Relaxed structures: Pnma PtGe(001) on F-43m ZnSe(100)

3 cells of PtGe(001) on 4 of ZnSe(100), with [100] along [001]; the film is strained by +1.4% and −1.9% in the plane and +0.7% along its normal. The learned potential PET-MAD placed the film on the substrate, for up to three pairs of terminations. DFT then relaxed up to 6 Å on each side of the interface, with the rest of the substrate held and the rest of the film rigid, and the same atoms of each slab alone.

The interface (24 Ge, 24 Pt, 28 Se and 28 Zn atoms), relaxed in r2SCAN+rVV10:
104
Lattice="3.9914 3.9914 0 -7.9828 7.9828 0 0 0 44.8" pbc="T T F"
Zn 1.99 2.002 7.133
Zn -2.001 5.994 7.133
Se -0.246 1.996 7.257
Se -4.238 5.988 7.257
Se 0.238 5.988 7.252
Se -3.754 9.979 7.252
Zn -0.005 3.993 8.719
Zn 3.988 3.991 8.719
Zn -3.996 7.985 8.719
Zn -0.004 7.982 8.719
Se -2 4.002 10.148
Se 1.991 3.98 10.148
Se -5.991 7.994 10.148
Se -2.001 7.972 10.148
Zn -1.996 1.996 11.56
Zn 1.996 1.996 11.56
Zn -5.987 5.987 11.56
Zn -1.996 5.987 11.56
Se 0 1.996 12.971
Se -3.991 5.987 12.971
Se 0 5.987 12.971
Se -3.991 9.979 12.971
Zn 0 0 14.382
Zn -3.991 3.991 14.382
Zn 0 3.991 14.382
Zn -3.991 7.983 14.382
Se -1.996 3.991 15.793
Se 1.996 3.991 15.793
Se -5.987 7.983 15.793
Se -1.996 7.983 15.793
Zn -1.996 1.996 17.204
Zn 1.996 1.996 17.204
Zn -5.987 5.987 17.204
Zn -1.996 5.987 17.204
Se 0 1.996 18.616
Se -3.991 5.987 18.616
Se 0 5.987 18.616
Se -3.991 9.979 18.616
Zn -3.981 3.992 20.044
Zn -0.044 3.988 20.032
Zn 3.98 4.002 20.018
Zn -3.938 7.978 20.002
Se 1.965 4.057 21.402
Se -5.947 7.965 21.35
Se -2.012 3.971 21.507
Se -1.984 7.952 21.47
Zn -5.892 9.985 22.682
Zn -2.013 9.992 22.803
Zn -1.874 5.96 22.915
Zn 1.896 5.964 22.973
Se 0.12 1.903 24.094
Se -3.983 10.293 24.148
Se -4.027 6.109 24.266
Se -0.05 6.024 24.485
Zn -4.237 8.285 25.346
Zn 0.34 3.838 25.551
Ge 0.246 0.439 26.239
Ge -2.048 3.031 26.58
Ge -4.742 5.594 26.62
Pt 2.014 4.577 27.327
Pt -3.159 9.62 27.329
Pt -0.82 7.15 27.413
Pt -5.552 7.924 27.487
Pt 0.117 2.451 27.902
Pt -2.694 5.024 27.944
Ge -3.063 7.474 28.375
Ge -5.33 10.352 28.389
Ge -0.132 5.027 28.494
Ge -1.215 1.258 29.65
Ge -6.524 6.638 29.573
Ge 0.03 7.846 29.669
Pt -6.573 9.142 30.23
Pt -1.295 3.786 30.303
Pt -3.98 6.453 30.378
Pt -2.021 8.518 30.936
Pt 0.669 5.821 30.989
Pt -4.618 11.173 30.965
Ge 0.804 3.232 31.585
Ge -1.869 5.905 31.606
Ge -4.544 8.592 31.589
Ge -2.086 3.054 32.717
Ge -4.747 5.715 32.717
Ge -7.407 8.376 32.717
Pt 2.008 4.505 33.377
Pt -0.653 7.166 33.377
Pt -3.314 9.827 33.377
Pt 0.02 2.502 34.003
Pt -2.641 5.163 34.003
Pt -5.302 7.824 34.003
Ge -0.122 5.028 34.666
Ge -2.783 7.689 34.666
Ge -5.444 10.35 34.666
Ge -1.183 1.303 35.85
Ge -3.844 3.963 35.85
Ge -6.505 6.625 35.85
Pt -1.339 3.812 36.497
Pt -4 6.472 36.497
Pt -6.661 9.133 36.497
Pt 0.623 5.768 36.922
Pt -2.038 8.429 36.922
Pt -4.699 11.09 36.922
Ge 0.806 3.29 37.714
Ge -1.855 5.95 37.714
Ge -4.516 8.611 37.714

The strained slab of Pnma PtGe(001) alone (24 Ge and 24 Pt atoms), relaxed in r2SCAN+rVV10:
48
Lattice="3.9914 3.9914 0 -7.9828 7.9828 0 0 0 25.6" pbc="T T F"
Ge -2.136 3.02 7.115
Ge -4.797 5.681 7.115
Ge -7.458 8.342 7.115
Pt 2.011 4.507 8.11
Pt -0.65 7.167 8.11
Pt -3.311 9.828 8.11
Pt -0.047 2.448 8.443
Pt -2.708 5.108 8.443
Pt -5.369 7.769 8.443
Ge -0.197 4.959 9.034
Ge -2.858 7.62 9.034
Ge -5.519 10.281 9.034
Ge -1.209 1.287 10.329
Ge -3.87 3.948 10.329
Ge -6.531 6.609 10.329
Pt -1.321 3.834 10.944
Pt -3.982 6.495 10.944
Pt -6.643 9.156 10.944
Pt 0.672 5.832 11.61
Pt -1.989 8.493 11.61
Pt -4.65 11.154 11.61
Ge 0.779 3.275 12.236
Ge -1.882 5.936 12.236
Ge -4.543 8.596 12.236
Ge -2.089 3.059 13.361
Ge -4.75 5.72 13.361
Ge -7.411 8.381 13.361
Pt 2.005 4.511 14.021
Pt -0.656 7.172 14.021
Pt -3.317 9.832 14.021
Pt 0.017 2.508 14.647
Pt -2.644 5.169 14.647
Pt -5.305 7.83 14.647
Ge -0.126 5.034 15.311
Ge -2.787 7.695 15.311
Ge -5.448 10.356 15.311
Ge -1.186 1.308 16.494
Ge -3.847 3.969 16.494
Ge -6.508 6.63 16.494
Pt -1.343 3.817 17.141
Pt -4.004 6.478 17.141
Pt -6.665 9.139 17.141
Pt 0.619 5.774 17.567
Pt -2.042 8.435 17.567
Pt -4.702 11.096 17.567
Ge 0.803 3.296 18.358
Ge -1.858 5.956 18.358
Ge -4.519 8.617 18.358

The interface (24 Ge, 24 Pt, 28 Se and 28 Zn atoms), relaxed in r2SCAN+rVV10:
104
Lattice="3.9914 3.9914 0 -7.9828 7.9828 0 0 0 46.08" pbc="T T F"
Se -0.01 1.993 6.979
Se -4.001 5.985 6.979
Zn -0.003 0.492 8.705
Zn 0 3.499 8.701
Zn -3.995 4.484 8.705
Zn -3.992 7.491 8.701
Se -1.997 3.993 10.022
Se 1.991 3.994 10.025
Se -5.989 7.984 10.022
Se -2.001 7.985 10.025
Zn -1.974 5.989 11.452
Zn 1.976 5.99 11.454
Zn -5.965 9.981 11.452
Zn -2.016 9.982 11.454
Se 0 1.996 12.859
Se -3.991 5.987 12.859
Se 0 5.987 12.859
Se -3.991 9.979 12.859
Zn 0 0 14.27
Zn -3.991 3.991 14.27
Zn 0 3.991 14.27
Zn -3.991 7.983 14.27
Se -1.996 3.991 15.681
Se 1.996 3.991 15.681
Se -5.987 7.983 15.681
Se -1.996 7.983 15.681
Zn -1.996 1.996 17.092
Zn 1.996 1.996 17.092
Zn -5.987 5.987 17.092
Zn -1.996 5.987 17.092
Se 0 1.996 18.503
Se -3.991 5.987 18.503
Se 0 5.987 18.503
Se -3.991 9.979 18.503
Zn 0 0 19.915
Zn -3.991 3.991 19.915
Zn 0 3.991 19.915
Zn -3.991 7.983 19.915
Se -2.007 3.936 21.316
Se -5.976 8.041 21.293
Se -1.997 7.952 21.314
Se 1.995 3.998 21.362
Zn -5.89 6.03 22.614
Zn -2.1 5.912 22.703
Zn 1.974 5.983 22.81
Zn -5.973 9.986 22.782
Se -3.842 9.966 24.02
Se -0.136 5.991 24.093
Se 0.017 1.994 24.235
Se -4.047 5.96 24.215
Zn -7.693 7.911 25.526
Zn -3.506 7.989 25.504
Zn -0.192 4.067 25.609
Zn -0.595 7.933 25.618
Se -2.367 3.57 26.646
Se -5.608 8.698 26.769
Ge -4.38 10.757 27.615
Ge 0.801 5.109 27.697
Ge -2.203 7.497 27.83
Pt -2.161 4.925 28.766
Pt -4.695 7.471 28.805
Pt 0.647 2.253 28.89
Pt 2.545 4.291 29.248
Pt -2.846 9.57 29.212
Pt -0.159 6.85 29.27
Ge -1.539 2.815 29.882
Ge -4.298 5.37 29.872
Ge -6.837 8.073 29.932
Ge -1.423 5.654 31.018
Ge -3.999 8.307 31.035
Ge 1.348 3.059 31.076
Pt 1.208 5.601 31.677
Pt -1.474 8.226 31.696
Pt -4.125 10.904 31.698
Pt -0.771 3.584 32.365
Pt -3.467 6.234 32.424
Pt -6.102 8.899 32.375
Ge -0.694 1.029 33.008
Ge -3.355 3.681 33.006
Ge -6.018 6.334 33.011
Ge 0.446 4.804 34.124
Ge -2.215 7.465 34.124
Ge -4.876 10.126 34.124
Pt 0.548 2.264 34.784
Pt -2.113 4.924 34.784
Pt -4.774 7.585 34.784
Pt 2.552 4.252 35.41
Pt -0.109 6.913 35.41
Pt -2.77 9.574 35.41
Ge -1.582 2.787 36.074
Ge -4.243 5.448 36.074
Ge -6.904 8.109 36.074
Ge 1.349 3.053 37.258
Ge -1.312 5.714 37.258
Ge -3.973 8.375 37.258
Pt 1.192 5.562 37.904
Pt -1.469 8.223 37.904
Pt -4.13 10.883 37.904
Pt -0.837 3.527 38.33
Pt -3.498 6.188 38.33
Pt -6.159 8.849 38.33
Ge -0.653 1.048 39.121
Ge -3.314 3.709 39.121
Ge -5.975 6.37 39.121
